Relaxed surfaces of CuInS2 (I-42d)

Miller indices refer to the conventional cell with roughly a = 5.5 Å, c = 11.1 Å. A slab's termination, or an adsorbate's site, needn't be the most stable one. Unless it was free, the lattice is the bulk crystal's, which may come from another functional.

A (110) slab with CO added as an adsorbate (1 C, 6 Cu, 6 In, 1 O and 12 S atoms), relaxed in r2SCAN+rVV10 with the first 12 atoms held:
26
Lattice="6.7721 0 0 -2.3118 6.3653 0 0 0 24.2819" pbc="T T F"
S 2.069 5.403 5.81
S 0.052 2.444 5.937
In 6.369 0.113 6.513
Cu 1.997 3.353 6.604
Cu 1.286 6.26 7.761
S 3.401 2.224 7.913
In -1.092 3.238 7.974
S -0.99 5.696 8.083
S 2.332 5.617 9.76
Cu 0.055 0.005 9.891
S -0.046 2.302 10.042
In 2.294 3.134 9.954
S -1.192 5.484 11.74
In 1.146 6.322 11.832
Cu -1.097 3.183 11.897
S 3.487 2.437 12.018
S 0.163 2.513 13.713
In 0.084 0.054 13.804
S 2.249 5.439 13.872
Cu 2.44 3.132 14.003
In 5.16 3.268 15.242
S -1.114 5.58 15.831
Cu 1.156 6.215 15.798
S 3.192 2.141 15.895
C 2.016 5.54 17.272
O 2.526 5.196 18.225

A (110) slab with CO added as an adsorbate (1 C, 6 Cu, 6 In, 1 O and 12 S atoms), relaxed in r2SCAN+rVV10 with the first 12 atoms held:
26
Lattice="6.7721 0 0 -2.3118 6.3653 0 0 0 24.2819" pbc="T T F"
S 2.069 5.403 5.81
S 0.052 2.444 5.937
In 6.369 0.113 6.513
Cu 1.997 3.353 6.604
Cu 1.286 6.26 7.761
S 3.401 2.224 7.913
In -1.092 3.238 7.974
S -0.99 5.696 8.083
S 2.332 5.617 9.76
Cu 0.055 0.005 9.891
S -0.046 2.302 10.042
In 2.294 3.134 9.954
S -1.196 5.486 11.739
In 1.145 6.325 11.831
Cu -1.123 3.19 11.866
S 3.478 2.443 12.031
S 0.152 2.508 13.668
In 0.059 0.042 13.798
S 2.235 5.417 13.889
Cu 2.405 3.068 14.016
Cu 3.187 0.249 15.188
In 5.355 3.292 15.383
S -1.077 5.679 15.851
S 3.266 2.303 15.976
C 0.054 2.463 17.378
O 0.439 2.115 18.373

A (110) slab (6 Cu, 6 In and 12 S atoms), relaxed in r2SCAN+rVV10 with the first 12 atoms held:
24
Lattice="6.7721 0 0 -2.3118 6.3653 0 0 0 24.2819" pbc="T T F"
S 2.069 5.403 5.81
S 0.052 2.444 5.937
In 6.369 0.113 6.513
Cu 1.997 3.353 6.604
Cu 1.286 6.26 7.761
S 3.401 2.224 7.913
In -1.092 3.238 7.974
S -0.99 5.696 8.083
S 2.332 5.617 9.76
Cu 0.055 0.005 9.891
S -0.046 2.302 10.042
In 2.294 3.134 9.954
S -1.202 5.485 11.741
In 1.138 6.315 11.827
Cu -1.103 3.187 11.892
S 3.487 2.433 12.022
S 0.168 2.516 13.698
In 0.065 0.057 13.808
S 2.244 5.411 13.872
Cu 2.445 3.082 14.024
Cu 3.147 0.174 15.178
In 5.203 3.297 15.254
S -1.108 5.623 15.845
S 3.221 2.223 15.975

A (110) slab (6 Cu, 6 In and 12 S atoms), relaxed in HSE06+D4 with the first 12 atoms held:
24
Lattice="6.7721 0 0 -2.3118 6.3653 0 0 0 24.2819" pbc="T T F"
S 2.069 5.403 5.81
S 0.052 2.444 5.937
In 6.369 0.113 6.513
Cu 1.997 3.353 6.604
Cu 1.286 6.26 7.761
S 3.401 2.224 7.913
In -1.092 3.238 7.974
S -0.99 5.696 8.083
S 2.332 5.617 9.76
Cu 0.055 0.005 9.891
S -0.046 2.302 10.042
In 2.294 3.134 9.954
S -1.177 5.507 11.754
In 1.143 6.327 11.797
Cu -1.11 3.194 11.882
S 3.464 2.422 11.998
S 0.141 2.496 13.717
In 0.062 0.056 13.789
S 2.259 5.436 13.81
Cu 2.417 3.091 14.02
Cu 3.19 0.185 15.185
In 5.229 3.306 15.275
S -1.123 5.63 15.815
S 3.252 2.261 15.987

A (110) slab with CO added as an adsorbate (1 C, 6 Cu, 6 In, 1 O and 12 S atoms), relaxed in HSE06+D4 with the first 12 atoms held:
26
Lattice="6.7721 0 0 -2.3118 6.3653 0 0 0 24.2819" pbc="T T F"
S 2.069 5.403 5.81
S 0.052 2.444 5.937
In 6.369 0.113 6.513
Cu 1.997 3.353 6.604
Cu 1.286 6.26 7.761
S 3.401 2.224 7.913
In -1.092 3.238 7.974
S -0.99 5.696 8.083
S 2.332 5.617 9.76
Cu 0.055 0.005 9.891
S -0.046 2.302 10.042
In 2.294 3.134 9.954
S -1.168 5.503 11.752
In 1.151 6.33 11.806
Cu -1.105 3.187 11.888
S 3.469 2.423 11.989
S 0.139 2.489 13.725
In 0.079 0.047 13.784
S 2.256 5.463 13.824
Cu 2.408 3.132 13.977
In 5.177 3.272 15.242
S -1.14 5.578 15.808
Cu 1.151 6.247 15.753
S 3.213 2.186 15.896
C 2 5.526 17.259
O 2.468 5.165 18.217
